Relaxed surfaces of NiAsO3 (P1)

Miller indices refer to the conventional cell with roughly a = 4.7 Å, b = 5.2 Å, c = 5.2 Å, alpha = 102.2°, beta = 95.6°, gamma = 103.8°. A slab's termination, or an adsorbate's site, needn't be the most stable one. Unless it was free, the lattice is the bulk crystal's, which may come from another functional.

A (-111) slab (16 As, 16 Ni and 48 O atoms), relaxed in r2SCAN with the first 36 atoms held:
80
Lattice="8.0359 0 0 0.8504 9.7691 0 0 0 25.4717" pbc="T T F"
O 0.716 3.357 10.501
O 5.159 8.242 10.501
Ni 7.487 1.842 10.837
Ni 3.894 6.727 10.837
O 5.84 0.656 11.029
O 2.247 5.541 11.029
As 2.164 3.827 11.33
As 6.607 8.712 11.33
Ni 4.443 2.009 11.464
O 6.047 3.198 11.451
Ni 0.851 6.894 11.464
O 2.454 8.083 11.451
As 5.951 4.869 11.567
As 2.358 9.754 11.567
O 2.951 0.754 11.926
O 7.394 5.639 11.926
O 0.229 0.692 12.443
O 4.672 5.576 12.443
O 1.338 3.949 13.028
O 5.781 8.833 13.028
O 4.746 1.913 13.52
O 1.153 6.798 13.52
Ni 3.481 0.398 13.857
Ni 7.924 5.283 13.857
O 6.277 4.097 14.048
O 2.684 8.982 14.048
As 6.194 2.383 14.349
As 2.601 7.268 14.349
Ni 0.438 0.565 14.483
O 2.041 1.754 14.47
Ni 4.881 5.45 14.483
O 6.484 6.639 14.47
As 1.945 3.426 14.586
As 6.388 8.31 14.586
O 3.388 4.195 14.946
O 7.831 9.08 14.946
O 4.737 2.156 6.993
O 1.144 7.04 6.993
O 4.632 4.877 7.584
O 1.039 9.761 7.585
O 1.748 2.187 7.911
Ni 3.444 3.372 7.887
O 6.191 7.072 7.911
Ni 7.887 8.256 7.887
As 1.67 0.462 8.227
As 6.113 5.346 8.227
O 1.905 4.721 8.299
O 6.348 9.606 8.299
As 5.405 1.551 8.4
As 1.813 6.435 8.4
Ni 0.403 3.45 8.539
Ni 4.846 8.335 8.539
O 6.887 2.243 8.913
O 3.295 7.128 8.913
O 4.186 2.169 9.482
O 8.629 7.054 9.482
O 0.94 0.574 10.047
O 5.383 5.459 10.047
O 0.688 4.175 15.48
O 5.131 9.06 15.48
O 5.389 2.45 16.084
O 1.796 7.334 16.085
O 0.729 0.406 16.534
O 5.172 5.291 16.534
Ni 3.923 3.787 16.921
Ni 8.367 8.671 16.921
O 2.231 2.618 17.24
O 6.675 7.502 17.24
Ni 0.949 4.144 17.392
Ni 5.392 9.029 17.392
As 6.063 2.091 17.654
As 2.471 6.975 17.654
O 6.069 0.399 17.831
O 2.477 5.283 17.83
As 1.298 1.293 17.883
O 7.709 2.614 17.861
As 5.741 6.178 17.883
O 4.116 7.499 17.861
O 4.981 2.986 18.539
O 1.389 7.87 18.539

A (-121) slab (20 As, 20 Ni and 60 O atoms), relaxed in r2SCAN with the first 32 atoms held:
100
Lattice="9.4013 0 0 3.7327 11.9276 0 0 0 23.5799" pbc="T T F"
As 9.462 0.773 10.249
As 6.627 6.737 10.249
As 6.356 2.933 11.217
As 3.521 8.897 11.217
O 3.734 0.838 11.319
O 10.301 6.802 11.319
Ni 4.295 5.419 11.409
Ni 10.862 11.383 11.409
O 4.806 3.493 11.534
O 7.692 3.941 11.531
O 11.373 9.457 11.534
O 4.858 9.905 11.531
O 0.991 1.731 11.59
O 7.558 7.695 11.59
O 6.668 1.376 11.749
Ni 2.925 2.637 11.664
O 2.489 4.628 11.693
O 3.834 7.339 11.749
Ni 9.492 8.601 11.664
O 9.056 10.592 11.693
As 10.497 5.432 12.363
As 7.663 11.396 12.363
As 0.824 1.628 13.331
As 7.391 7.592 13.331
O 4.769 5.497 13.433
O 11.336 11.461 13.433
Ni 8.165 4.114 13.522
Ni 5.331 10.078 13.522
O 8.676 2.188 13.648
O 2.161 2.636 13.644
O 5.841 8.152 13.648
O 8.728 8.6 13.644
O 9.344 0.238 7.015
O 6.51 6.202 7.015
O 5.44 3.496 7.197
O 12.007 9.46 7.197
O 2.745 0.814 7.294
O 6.936 1.265 7.336
O 2.771 4.404 7.302
O 9.312 6.777 7.294
O 4.102 7.228 7.336
O 9.338 10.368 7.302
Ni 8.645 2.095 7.36
Ni 5.811 8.059 7.36
O 8.413 4.086 7.494
Ni 4.58 5.224 7.463
As 8.059 5.736 7.521
O 5.578 10.05 7.494
Ni 11.147 11.188 7.463
As 5.225 11.7 7.521
As 5.595 2.107 8.118
As 2.76 8.071 8.118
As 2.561 4.263 8.953
As 9.128 10.227 8.953
Ni 3.543 0.891 9.243
O 9.335 2.123 9.192
Ni 10.11 6.854 9.243
O 6.501 8.087 9.192
O 10.407 4.853 9.376
O 3.891 5.278 9.435
O 7.987 5.879 9.382
O 7.573 10.817 9.376
O 10.458 11.242 9.435
O 5.153 11.843 9.382
O 6.637 2.96 9.489
O 3.802 8.924 9.489
O 2.796 2.712 9.63
Ni 8.581 3.905 9.611
O 9.363 8.676 9.63
Ni 5.747 9.869 9.611
O 4.767 0.412 13.722
O 11.334 6.376 13.722
O 1.212 0.084 13.836
Ni 6.738 1.3 13.811
O 7.779 6.048 13.836
Ni 3.903 7.264 13.811
O 6.385 3.333 13.854
O 3.551 9.297 13.854
As 5.124 4.294 14.7
As 11.691 10.258 14.7
As 4.72 0.261 15.503
Ni 2.723 2.918 15.514
O 8.676 4.153 15.536
As 11.287 6.225 15.503
Ni 9.29 8.882 15.514
O 5.842 10.117 15.536
O 6.087 1.183 15.765
Ni 7.805 5.943 15.819
O 3.253 7.146 15.765
Ni 4.971 11.907 15.819
O 6.009 5.205 15.871
O 12.576 11.169 15.871
O 3.233 0.98 15.956
O 1.989 4.644 16.028
O 9.8 6.944 15.956
O 8.556 10.608 16.028
O 0.839 1.989 16.052
O 7.406 7.953 16.052
As 8.755 2.737 16.469
As 5.921 8.7 16.469

A (10-1) slab (12 As, 12 Ni and 36 O atoms), relaxed in r2SCAN with the first 20 atoms held:
60
Lattice="5.2384 0 0 -1.0944 12.539 0 0 0 23.5742" pbc="T T F"
O 1.056 0.733 10.598
O 3.128 7.003 10.598
O 4.318 2.597 10.665
O 1.151 8.867 10.665
Ni 2.23 5.237 10.843
Ni -0.937 11.506 10.843
As 0.589 2.121 11.417
O 1.694 3.379 11.368
As 2.661 8.391 11.417
O 3.766 9.648 11.368
O 3.674 4.899 12.302
O 0.508 11.169 12.302
Ni 3.312 2.942 12.519
As -0.102 5.808 12.503
Ni 0.146 9.211 12.519
As 1.97 12.078 12.503
O 2.482 1.125 12.926
O 4.555 7.395 12.926
O -0.085 1.989 12.976
O 1.987 8.258 12.976
O 3.083 0.086 7.119
O 1.749 4.313 7.109
O -0.083 6.356 7.119
O 3.821 10.583 7.109
O 0.52 0.73 7.697
Ni 0.946 2.681 7.68
O 2.592 7 7.697
Ni 3.018 8.95 7.68
As 1.347 5.813 7.781
As 3.419 12.083 7.78
Ni 2.153 0.286 8.845
O 2.519 2.274 8.776
Ni 4.225 6.555 8.845
O -0.647 8.543 8.776
As 3.975 3.194 8.916
As 0.808 9.464 8.916
O 3.456 4.757 9.349
O 0.29 11.027 9.349
O 0.867 5.698 9.451
O 2.939 11.967 9.451
O 2.116 3.347 14.194
O 4.188 9.617 14.194
O 0.217 5.262 14.263
O 2.289 11.532 14.263
Ni 1.291 1.543 14.41
Ni 3.363 7.812 14.41
As 1.69 4.702 15.097
O 2.762 6.023 15.098
As 3.762 10.972 15.097
O -0.404 12.293 15.098
O 2.633 1.216 16.005
Ni 4.448 5.462 15.996
O -0.534 7.486 16.005
Ni 1.281 11.732 15.996
O 3.524 3.742 16.379
O 0.358 10.012 16.379
As 3.98 2.132 16.534
As 0.813 8.402 16.534
O 0.912 4.601 16.578
O 2.984 10.87 16.578

A (11-1) slab (16 As, 16 Ni and 48 O atoms), relaxed in r2SCAN with the first 40 atoms held:
80
Lattice="6.6932 0 0 2.5111 12.5264 0 0 0 23.9458" pbc="T T F"
O 4.041 2.432 9.848
O 7.267 6.122 9.817
O 1.95 8.696 9.848
O 5.176 12.385 9.817
As 7.008 2.892 10.118
As 4.917 9.155 10.118
Ni 4.56 0.541 10.219
Ni 2.469 6.804 10.219
O 6.457 1.314 10.58
O 3.422 5.085 10.609
Ni 5.319 5.817 10.604
O 4.366 7.578 10.58
O 8.024 11.348 10.609
Ni 3.228 12.08 10.604
As 3.425 3.462 11.021
As 8.027 9.725 11.021
O 5.998 3.95 11.064
O 3.906 10.213 11.064
O 1.791 2.894 11.302
O 6.394 9.157 11.302
O 3.906 3.267 12.644
O 8.508 9.53 12.644
O 5.282 5.84 12.675
O 3.191 12.104 12.675
As 3.647 0.037 12.945
As 1.556 6.3 12.945
Ni 5.801 3.949 13.046
Ni 3.71 10.212 13.046
O 6.754 2.23 13.436
Ni 1.958 2.961 13.431
O 1.005 4.722 13.407
O 4.663 8.493 13.436
Ni 6.56 9.225 13.431
O 5.607 10.986 13.407
As 6.757 0.606 13.848
As 4.666 6.87 13.848
O 2.636 1.095 13.891
O 7.238 7.358 13.891
O 5.123 0.038 14.129
O 3.032 6.302 14.129
O 7.492 5.19 7.091
O 5.401 11.453 7.091
As 3.796 5.796 7.244
As 8.399 12.06 7.244
O 2.426 1.682 7.621
O 7.028 7.946 7.621
O 3.345 4.147 7.671
O 7.948 10.41 7.67
Ni 1.473 3.491 7.905
Ni 6.076 9.754 7.905
Ni 4.368 2.481 7.959
Ni 2.278 8.745 7.959
As 2.306 0.062 8.148
As 6.908 6.326 8.148
O 4.832 0.537 8.236
O 2.741 6.8 8.237
O 6.367 2.985 8.447
O 4.276 9.248 8.447
O 5.215 5.923 8.451
O 3.124 12.186 8.451
O 1.843 2.978 15.449
O 6.445 9.241 15.449
O 0.56 0.391 15.463
O 5.162 6.655 15.463
Ni 2.525 1.118 15.831
Ni 7.127 7.381 15.831
As 4.86 3.483 15.859
As 2.77 9.747 15.859
Ni 5.284 0.023 16.182
Ni 3.192 6.287 16.182
O 4.356 1.846 16.318
O 2.266 8.11 16.318
O 1.317 5.687 16.418
O 5.92 11.951 16.419
O 3.771 4.512 16.745
O 8.374 10.775 16.745
As 1.319 3.975 16.767
As 5.921 10.238 16.767
O 6.307 3.598 16.967
O 4.217 9.862 16.966
